Relaxed surfaces of WV2O8 (Cmm2)

Miller indices refer to the conventional cell with roughly a = 19.4 Å, b = 3.7 Å, c = 4.0 Å. A slab's termination, or an adsorbate's site, needn't be the most stable one. Unless it was free, the lattice is the bulk crystal's, which may come from another functional.

A (100) slab (32 O, 8 V and 4 W atoms), relaxed in r2SCAN+rVV10:
44
Lattice="5.41 0 0 0.4305 5.3928 0 0 0 32.3499" pbc="T T F"
O 3.471 1.649 6.863
O 2.313 4.225 6.855
O 0.639 2.144 7.656
O 5.284 4.889 7.824
V 4.558 1.24 7.917
V 1.243 3.796 7.918
O 3.964 1.663 9.529
O 1.931 4.031 9.539
O 0.227 0.411 11.162
O 5.434 3.148 11.328
O 2.919 0.058 11.413
W 4.293 1.835 11.394
W 1.898 4.491 11.372
O 2.726 2.742 11.642
O 4.388 1.433 13.234
O 1.601 4.372 13.246
O 2.754 0.182 14.932
V 4.527 1.806 14.967
O 0.279 2.886 14.977
V 2.011 4.508 14.959
O 3.031 2.939 15.309
O 0.121 0.238 15.408
O 4.257 1.579 16.893
O 1.811 4.288 16.982
V 0.341 0.454 17.348
V 3.286 3.148 17.318
O 4.457 4.215 17.294
O 1.498 1.541 17.39
O 5.303 0.303 19.055
O 3.154 2.819 19.055
O 1.473 4.094 20.659
W 0.216 0.452 20.919
O 1.667 1.412 20.851
W 3.04 3.188 20.904
O 4.178 4.501 20.998
O 4.385 1.766 21.128
O 0.268 0.009 22.756
O 2.696 2.993 22.764
V 3.314 2.578 24.37
V 5.41 5.139 24.369
O 3.607 0.835 24.47
O 4.81 3.482 24.604
O 0.631 0.165 25.444
O 2.242 2.995 25.437
